Relaxed structures: Fm-3m Au(111) on R3c BiAlO3(11-20)

11 cells of Au(111) on 2 of BiAlO3(11-20), with [21-3] along [2-201]; the film is strained by +3.8% and −2.1% in the plane and −1.2% along its normal. The learned potential PET-MAD placed the film on the substrate, for up to three pairs of terminations. DFT then relaxed up to 6 Å on each side of the interface, with the rest of the substrate held and the rest of the film rigid, and the same atoms of each slab alone.

The interface (Al28Au55Bi28O84), relaxed in r2SCAN+rVV10:
195
Lattice="0.0728 7.5934 0 -10.7756 0 0 0 0 43.2" pbc="T T F"
O -8.687 2.393 6.563
O -3.3 2.393 6.563
O -9.256 5.845 6.744
O -3.868 5.845 6.744
O -7.458 0.109 7.418
O -2.07 0.109 7.418
Bi -9.886 3.89 7.353
Bi -4.498 3.89 7.353
Bi -10.605 0.002 7.801
Bi -5.217 0.002 7.801
Al -7.76 1.836 7.949
Al -2.372 1.836 7.949
Al -7.878 6.042 7.999
Al -2.491 6.042 7.999
O -7.944 4.226 8.264
O -2.556 4.226 8.264
O -6.248 1.928 8.943
O -0.86 1.928 8.943
O -6.259 6.167 9.066
O -0.872 6.167 9.066
O -8.953 1.906 9.317
O -3.565 1.906 9.317
O -9.077 6.447 9.272
O -3.689 6.447 9.272
O -10.22 4.067 10.261
O -4.832 4.067 10.261
Al -10.52 2.152 10.433
Al -5.133 2.152 10.433
Al -10.436 5.932 10.517
Al -5.048 5.932 10.517
Bi -8.012 3.925 10.565
Bi -2.624 3.925 10.565
Bi -8.094 0.223 10.702
Bi -2.706 0.223 10.702
O -10.375 0.295 10.868
O -4.987 0.295 10.868
O -6.376 2.397 11.809
O -0.988 2.397 11.809
O -8.861 5.855 11.756
O -3.473 5.855 11.756
O -9.05 2.326 11.908
O -3.662 2.326 11.908
O -6.157 5.865 12.035
O -0.769 5.865 12.035
O -7.623 0.262 13.01
O -2.235 0.262 13.01
Bi -10.713 0.044 13.224
Bi -5.325 0.044 13.224
Al -7.752 2.116 13.224
Al -2.364 2.116 13.224
Bi -10.676 3.841 13.224
Bi -5.289 3.841 13.224
Al -7.716 5.913 13.224
Al -2.328 5.913 13.224
O -7.587 4.058 13.438
O -2.199 4.058 13.438
O -6.194 2.068 14.412
O -0.806 2.068 14.412
O -9.063 6.168 14.497
O -3.676 6.168 14.497
O -6.37 6.168 14.626
O -0.982 6.168 14.626
O -8.887 2.068 14.711
O -3.5 2.068 14.711
O -10.28 4.058 15.685
O -4.893 4.058 15.685
Bi -8.019 0.044 15.899
Bi -2.631 0.044 15.899
Al -10.446 2.116 15.899
Al -5.058 2.116 15.899
Bi -7.983 3.841 15.899
Bi -2.595 3.841 15.899
Al -10.41 5.913 15.899
Al -5.022 5.913 15.899
O -10.317 0.262 16.113
O -4.929 0.262 16.113
O -8.851 5.865 17.088
O -3.463 5.865 17.088
O -6.406 2.372 17.172
O -1.018 2.372 17.172
O -9.1 2.372 17.302
O -3.712 2.372 17.302
O -6.157 5.865 17.386
O -0.769 5.865 17.386
O -7.623 0.262 18.361
O -2.235 0.262 18.361
Bi -10.713 0.044 18.575
Bi -5.325 0.044 18.575
Al -7.752 2.116 18.575
Al -2.364 2.116 18.575
Bi -10.676 3.841 18.575
Bi -5.289 3.841 18.575
Al -7.716 5.913 18.575
Al -2.328 5.913 18.575
O -7.587 4.058 18.789
O -2.199 4.058 18.789
O -6.245 2.066 19.843
O -0.854 2.068 19.831
O -9.075 6.186 19.811
O -3.69 6.153 19.819
O -8.949 2.048 19.985
O -3.565 2.073 19.989
O -6.378 6.177 20.022
O -0.979 6.171 20.009
O -10.271 4.075 20.989
O -4.922 4.073 21.015
Bi -8.009 3.92 21.136
Bi -2.651 3.926 21.129
Bi -8.057 0.138 21.208
Bi -2.67 0.142 21.2
Al -10.449 2.116 21.299
Al -5.073 2.114 21.323
Al -10.42 5.952 21.304
Al -5.05 5.953 21.332
O -10.264 0.256 21.515
O -4.881 0.257 21.504
O -3.432 5.745 22.349
O -8.783 5.754 22.307
O -8.988 2.46 22.495
O -3.622 2.465 22.507
O -6.225 2.318 22.838
O -0.833 2.332 22.772
O -6.079 5.791 22.948
O -0.681 5.757 22.885
O -2.408 0.243 23.559
O -7.877 0.25 23.663
Al -2.308 5.864 23.738
Al -7.812 2.174 23.813
Al -2.401 2.158 23.769
Al -7.761 5.888 23.783
Bi -10.605 3.981 24.011
Bi -5.256 3.971 24.054
O -2.025 4.005 24.248
O -7.444 4.048 24.264
Bi -10.182 0.245 24.386
Bi -4.718 0.17 24.422
O -9.125 6.021 24.984
O -3.637 1.932 25.091
O -9.127 2.055 25.064
O -3.467 6.082 25.088
Au -0.579 0.589 27.048
Au -6.446 2.078 27.018
Au -1.438 3.37 27.102
Au -7.351 4.779 27.121
Au -10.329 5.45 27.137
Au -2.445 6.076 27.135
Au -5.555 7 27.076
Au -3.474 1.427 27.249
Au -9.363 2.705 27.201
Au -4.585 4.187 27.167
Au -8.326 7.517 27.253
Au -2.216 0.297 29.464
Au -5.132 0.974 29.497
Au -8.042 1.647 29.503
Au -0.234 2.335 29.493
Au -3.149 3.102 29.488
Au -6.098 3.7 29.512
Au -9.019 4.401 29.468
Au -1.192 5.144 29.466
Au -4.129 5.84 29.461
Au -7.028 6.45 29.527
Au -9.989 7.19 29.503
Au -6.777 0.597 31.819
Au -9.709 1.288 31.819
Au -1.865 1.978 31.819
Au -4.798 2.668 31.819
Au -7.73 3.359 31.819
Au -10.662 4.049 31.819
Au -2.818 4.739 31.819
Au -5.751 5.429 31.819
Au -8.683 6.12 31.819
Au -0.839 6.81 31.819
Au -3.772 7.5 31.819
Au -8.419 0.151 34.158
Au -0.575 0.842 34.158
Au -3.507 1.532 34.158
Au -6.44 2.222 34.158
Au -9.372 2.913 34.158
Au -1.528 3.603 34.158
Au -4.46 4.293 34.158
Au -7.393 4.984 34.158
Au -10.325 5.674 34.158
Au -2.481 6.364 34.158
Au -5.414 7.054 34.158
Au -2.215 0.402 36.55
Au -5.147 1.092 36.55
Au -8.079 1.782 36.55
Au -0.236 2.473 36.55
Au -3.168 3.163 36.55
Au -6.1 3.853 36.55
Au -9.032 4.543 36.55
Au -1.189 5.234 36.55
Au -4.121 5.924 36.55
Au -7.053 6.614 36.55
Au -9.985 7.305 36.55

The strained slab of Fm-3m Au(111) alone (Au55), relaxed in r2SCAN+rVV10:
55
Lattice="0.0728 7.5934 0 -10.7756 0 0 0 0 23.04" pbc="T T F"
Au -0.477 0.667 6.822
Au -3.411 1.358 6.822
Au -6.342 2.049 6.821
Au -9.274 2.738 6.821
Au -1.431 3.429 6.823
Au -4.364 4.12 6.822
Au -7.296 4.809 6.821
Au -10.227 5.499 6.821
Au -2.384 6.191 6.822
Au -5.316 6.88 6.821
Au -8.248 7.57 6.822
Au -2.122 0.284 9.189
Au -5.055 0.975 9.189
Au -7.987 1.664 9.189
Au -0.142 2.355 9.189
Au -3.076 3.045 9.189
Au -6.008 3.736 9.189
Au -8.939 4.425 9.189
Au -1.096 5.116 9.189
Au -4.029 5.807 9.19
Au -6.961 6.497 9.189
Au -9.893 7.186 9.189
Au -6.699 0.59 11.52
Au -9.632 1.281 11.52
Au -1.788 1.971 11.52
Au -4.721 2.661 11.52
Au -7.653 3.352 11.52
Au -10.585 4.042 11.52
Au -2.741 4.732 11.52
Au -5.674 5.423 11.52
Au -8.606 6.113 11.52
Au -0.762 6.803 11.52
Au -3.695 7.493 11.52
Au -8.342 0.144 13.859
Au -0.498 0.835 13.859
Au -3.43 1.525 13.859
Au -6.362 2.215 13.859
Au -9.295 2.906 13.859
Au -1.451 3.596 13.859
Au -4.383 4.286 13.859
Au -7.316 4.976 13.859
Au -10.248 5.667 13.859
Au -2.404 6.357 13.859
Au -5.337 7.048 13.859
Au -2.138 0.395 16.252
Au -5.07 1.085 16.252
Au -8.002 1.775 16.252
Au -0.159 2.466 16.252
Au -3.091 3.156 16.252
Au -6.023 3.846 16.252
Au -8.955 4.536 16.252
Au -1.112 5.227 16.252
Au -4.044 5.917 16.252
Au -6.976 6.607 16.252
Au -9.908 7.298 16.252

The interface (Al28Au55Bi28O84), relaxed in r2SCAN+rVV10:
195
Lattice="0.0728 7.5934 0 -10.7756 0 0 0 0 43.2" pbc="T T F"
O -6.263 5.861 6.694
O -0.875 5.861 6.694
O -9.549 2.212 6.849
O -4.161 2.212 6.849
Bi -5.444 0.047 7.596
Bi -0.056 0.047 7.596
O -7.594 0.384 7.566
O -2.206 0.384 7.566
Bi -10.579 3.829 7.814
Bi -5.191 3.829 7.814
Al -8.064 2.104 7.888
Al -2.676 2.104 7.888
O -7.77 3.985 7.909
O -2.383 3.985 7.909
Al -7.569 5.832 7.935
Al -2.182 5.832 7.935
O -6.21 2.132 8.929
O -0.822 2.132 8.929
O -9.052 6.189 8.974
O -3.665 6.189 8.974
O -6.391 6.183 9.292
O -1.003 6.183 9.292
O -8.891 2.035 9.475
O -3.503 2.035 9.475
O -10.261 4.073 10.242
O -4.873 4.073 10.242
Bi -8.012 0.033 10.488
Bi -2.624 0.033 10.488
Al -10.481 2.102 10.479
Al -5.094 2.102 10.479
Al -10.412 5.932 10.491
Al -5.024 5.932 10.491
Bi -7.989 3.825 10.559
Bi -2.601 3.825 10.559
O -10.33 0.254 10.738
O -4.942 0.254 10.738
O -8.849 5.852 11.669
O -3.461 5.852 11.669
O -6.426 2.374 11.758
O -1.038 2.374 11.758
O -9.129 2.416 11.956
O -3.741 2.416 11.956
O -6.157 5.865 11.995
O -0.769 5.865 11.995
O -7.623 0.262 12.969
O -2.235 0.262 12.969
Bi -10.713 0.044 13.183
Bi -5.325 0.044 13.183
Al -7.752 2.116 13.183
Al -2.364 2.116 13.183
Bi -10.676 3.841 13.183
Bi -5.289 3.841 13.183
Al -7.716 5.913 13.183
Al -2.328 5.913 13.183
O -7.587 4.058 13.397
O -2.199 4.058 13.397
O -6.194 2.068 14.372
O -0.806 2.068 14.372
O -9.063 6.168 14.456
O -3.676 6.168 14.456
O -6.37 6.168 14.586
O -0.982 6.168 14.586
O -8.887 2.068 14.67
O -3.5 2.068 14.67
O -10.28 4.058 15.645
O -4.893 4.058 15.645
Bi -8.019 0.044 15.859
Bi -2.631 0.044 15.859
Al -10.446 2.116 15.859
Al -5.058 2.116 15.859
Bi -7.983 3.841 15.859
Bi -2.595 3.841 15.859
Al -10.41 5.913 15.859
Al -5.022 5.913 15.859
O -10.317 0.262 16.073
O -4.929 0.262 16.073
O -8.851 5.865 17.047
O -3.463 5.865 17.047
O -6.406 2.372 17.132
O -1.018 2.372 17.132
O -9.1 2.372 17.261
O -3.712 2.372 17.261
O -6.157 5.865 17.346
O -0.769 5.865 17.346
O -7.623 0.262 18.32
O -2.235 0.262 18.32
Bi -10.713 0.044 18.534
Bi -5.325 0.044 18.534
Al -7.752 2.116 18.534
Al -2.364 2.116 18.534
Bi -10.676 3.841 18.534
Bi -5.289 3.841 18.534
Al -7.716 5.913 18.534
Al -2.328 5.913 18.534
O -7.587 4.058 18.748
O -2.199 4.058 18.748
O -6.153 2.038 19.666
O -0.77 2.043 19.672
O -9.097 6.205 19.768
O -3.699 6.186 19.779
O -6.371 6.19 19.985
O -0.984 6.175 19.99
O -8.881 2.058 20.076
O -3.489 2.075 20.074
O -10.341 4.061 20.971
O -4.984 4.061 20.978
Bi -8.007 0.107 21.148
Bi -2.596 0.1 21.162
Bi -7.983 3.852 21.197
Bi -2.599 3.868 21.165
Al -10.504 2.152 21.262
Al -5.109 2.155 21.25
Al -10.415 5.917 21.265
Al -5.022 5.915 21.256
O -4.843 0.288 21.524
O -10.272 0.289 21.555
O -6.637 2.16 22.21
O -1.252 2.276 22.223
O -8.836 5.816 22.264
O -3.445 5.809 22.286
O -9.268 2.494 22.825
O -3.889 2.502 22.815
O -6.086 6.037 22.903
O -0.719 5.962 22.936
O -2.644 0.31 23.625
O -8.031 0.286 23.681
Al -7.641 2.123 23.67
Al -2.262 2.143 23.675
Al -7.76 5.865 23.681
Al -2.407 5.862 23.736
Bi -4.914 0.102 23.932
O -7.422 4.066 23.887
Bi -10.28 0.026 24.049
O -2.113 4.061 24.081
Bi -10.644 3.879 24.339
Bi -5.267 3.873 24.382
O -0.885 1.925 24.838
O -6.354 2.026 24.94
O -9.068 5.865 24.916
O -3.757 6.039 24.929
Au -6.24 0.033 27.034
Au -1.389 1.394 26.982
Au -4.219 2.12 27.006
Au -7.383 2.769 27.002
Au -2.302 4.166 27.047
Au -8.174 5.671 26.986
Au -0.454 6.261 26.991
Au -3.347 6.904 27.007
Au -9.308 0.769 27.067
Au -10.183 3.568 27.112
Au -5.387 4.775 27.093
Au -1.702 7.374 29.33
Au -4.659 0.421 29.368
Au -7.606 1.125 29.386
Au -10.558 1.829 29.418
Au -2.679 2.519 29.38
Au -5.627 3.159 29.405
Au -8.532 3.889 29.369
Au -0.726 4.614 29.41
Au -3.668 5.26 29.394
Au -6.618 5.969 29.361
Au -9.528 6.653 29.383
Au -0.112 0.146 31.712
Au -3.044 0.836 31.712
Au -5.976 1.526 31.712
Au -8.909 2.217 31.712
Au -1.065 2.907 31.712
Au -3.998 3.597 31.712
Au -6.93 4.288 31.712
Au -9.862 4.978 31.712
Au -2.018 5.668 31.712
Au -4.951 6.359 31.712
Au -7.883 7.049 31.712
Au -9.246 0.592 34.052
Au -1.402 1.282 34.052
Au -4.335 1.972 34.052
Au -7.267 2.663 34.052
Au -10.199 3.353 34.052
Au -2.355 4.043 34.052
Au -5.288 4.734 34.052
Au -8.22 5.424 34.052
Au -0.376 6.114 34.052
Au -3.309 6.804 34.052
Au -6.241 7.495 34.052
Au -4.674 0.342 36.444
Au -7.606 1.032 36.444
Au -10.538 1.722 36.444
Au -2.695 2.412 36.444
Au -5.627 3.103 36.444
Au -8.559 3.793 36.444
Au -0.716 4.483 36.444
Au -3.648 5.174 36.444
Au -6.58 5.864 36.444
Au -9.512 6.554 36.444
Au -1.669 7.245 36.444

The interface (Al28Au55Bi28O84), relaxed in r2SCAN+rVV10:
195
Lattice="0.0728 7.5934 0 -10.7756 0 0 0 0 43.2" pbc="T T F"
O -6.6 2.322 6.539
O -1.212 2.322 6.539
O -6.362 5.783 6.702
O -0.974 5.783 6.702
Bi -5.538 3.905 7.436
Bi -0.15 3.905 7.436
Bi -5.542 0.099 7.613
Bi -0.154 0.099 7.613
O -7.725 0.223 7.602
O -2.337 0.223 7.602
Al -7.655 2.039 8.001
Al -2.267 2.039 8.001
Al -7.65 5.962 8.04
Al -2.262 5.962 8.04
O -7.6 4.07 8.146
O -2.212 4.07 8.146
O -6.21 1.868 9.08
O -0.823 1.868 9.08
O -9.107 6.189 9.059
O -3.719 6.189 9.059
O -8.938 2.037 9.256
O -3.55 2.037 9.256
O -6.343 6.305 9.266
O -0.955 6.305 9.266
O -10.29 4.061 10.267
O -4.903 4.061 10.267
Al -10.466 2.127 10.476
Al -5.079 2.127 10.476
Al -10.407 5.93 10.481
Al -5.02 5.93 10.481
Bi -8.056 0.138 10.57
Bi -2.668 0.138 10.57
Bi -8.051 3.9 10.566
Bi -2.663 3.9 10.566
O -10.279 0.266 10.813
O -4.892 0.266 10.813
O -8.844 5.84 11.688
O -3.456 5.84 11.688
O -6.387 2.368 11.8
O -0.999 2.368 11.8
O -9.074 2.361 11.886
O -3.686 2.361 11.886
O -6.157 5.865 11.995
O -0.769 5.865 11.995
O -7.623 0.262 12.97
O -2.235 0.262 12.97
Bi -10.713 0.044 13.184
Bi -5.325 0.044 13.184
Al -7.752 2.116 13.184
Al -2.364 2.116 13.184
Bi -10.676 3.841 13.184
Bi -5.289 3.841 13.184
Al -7.716 5.913 13.184
Al -2.328 5.913 13.184
O -7.587 4.058 13.398
O -2.199 4.058 13.398
O -6.194 2.068 14.373
O -0.806 2.068 14.373
O -9.063 6.168 14.457
O -3.676 6.168 14.457
O -6.37 6.168 14.586
O -0.982 6.168 14.586
O -8.887 2.068 14.671
O -3.5 2.068 14.671
O -10.28 4.058 15.646
O -4.893 4.058 15.646
Bi -8.019 0.044 15.86
Bi -2.631 0.044 15.86
Al -10.446 2.116 15.86
Al -5.058 2.116 15.86
Bi -7.983 3.841 15.86
Bi -2.595 3.841 15.86
Al -10.41 5.913 15.86
Al -5.022 5.913 15.86
O -10.317 0.262 16.073
O -4.929 0.262 16.073
O -8.851 5.865 17.048
O -3.463 5.865 17.048
O -6.406 2.372 17.133
O -1.018 2.372 17.133
O -9.1 2.372 17.262
O -3.712 2.372 17.262
O -6.157 5.865 17.347
O -0.769 5.865 17.347
O -7.623 0.262 18.321
O -2.235 0.262 18.321
Bi -10.713 0.044 18.535
Bi -5.325 0.044 18.535
Al -7.752 2.116 18.535
Al -2.364 2.116 18.535
Bi -10.676 3.841 18.535
Bi -5.289 3.841 18.535
Al -7.716 5.913 18.535
Al -2.328 5.913 18.535
O -7.587 4.058 18.749
O -2.199 4.058 18.749
O -6.156 2.066 19.692
O -0.776 2.05 19.686
O -9.017 6.113 19.866
O -6.329 6.148 19.908
O -3.624 6.158 19.866
O -0.966 6.177 19.905
O -3.458 2.047 20.085
O -8.845 2.061 20.057
O -10.284 4.047 20.914
O -4.85 4.058 20.965
Bi -8.052 3.937 21.127
Bi -8.095 0.109 21.216
Bi -2.695 0.098 21.191
Al -10.474 2.112 21.241
Al -5.071 2.13 21.224
Bi -2.594 3.972 21.156
Al -10.445 5.935 21.234
Al -5.06 5.926 21.249
O -10.305 0.255 21.392
O -4.948 0.272 21.433
O -1.103 2.432 22.373
O -6.444 2.499 22.38
O -0.882 5.648 22.544
O -8.99 5.802 22.54
O -3.572 5.871 22.488
O -9.203 2.418 22.674
O -6.217 5.763 22.672
O -3.857 2.354 22.785
O -7.691 0.332 23.549
O -2.263 0.251 23.719
Al -7.701 2.181 23.67
Al -2.307 2.15 23.698
Al -7.675 5.74 23.74
Al -2.246 5.898 23.697
Bi -5.321 3.767 24
O -2.343 4.04 24.033
Bi -0.068 3.992 23.996
Bi -5.526 0 24.144
O -7.656 3.973 24.131
Bi -0.028 0.187 24.453
O -6.239 1.957 24.892
O -0.969 2.09 24.977
O -1.047 5.988 25.085
O -6.765 6.234 25.22
Au -8.499 2.269 27.093
Au -3.623 3.654 27.068
Au -4.438 6.378 27.102
Au -10.364 0.154 27.224
Au -2.703 0.926 27.2
Au -5.524 1.527 27.203
Au -0.649 2.916 27.24
Au -6.454 4.283 27.224
Au -9.406 4.924 27.153
Au -1.602 5.732 27.243
Au -7.526 7.095 27.201
Au -8.765 0.531 29.543
Au -0.977 1.205 29.528
Au -6.849 2.606 29.518
Au -9.776 3.286 29.539
Au -1.941 3.989 29.499
Au -4.848 4.701 29.529
Au -7.787 5.357 29.537
Au -10.698 6.058 29.537
Au -2.864 6.745 29.544
Au -5.798 7.432 29.496
Au -3.916 1.945 29.554
Au -4.233 0.214 31.858
Au -7.165 0.905 31.858
Au -10.098 1.595 31.858
Au -2.254 2.285 31.858
Au -5.186 2.976 31.858
Au -8.119 3.666 31.858
Au -0.275 4.356 31.858
Au -3.207 5.046 31.858
Au -6.14 5.737 31.858
Au -9.072 6.427 31.858
Au -1.228 7.117 31.858
Au -2.591 0.66 34.197
Au -5.523 1.351 34.197
Au -8.456 2.041 34.197
Au -0.612 2.731 34.197
Au -3.544 3.421 34.197
Au -6.477 4.112 34.197
Au -9.409 4.802 34.197
Au -1.565 5.493 34.197
Au -4.497 6.183 34.197
Au -7.43 6.873 34.197
Au -10.362 7.563 34.197
Au -8.795 0.41 36.59
Au -0.952 1.101 36.59
Au -3.884 1.791 36.59
Au -6.816 2.481 36.59
Au -9.748 3.171 36.59
Au -1.905 3.862 36.59
Au -4.837 4.552 36.59
Au -7.769 5.242 36.59
Au -10.701 5.933 36.59
Au -2.858 6.623 36.59
Au -5.79 7.313 36.59
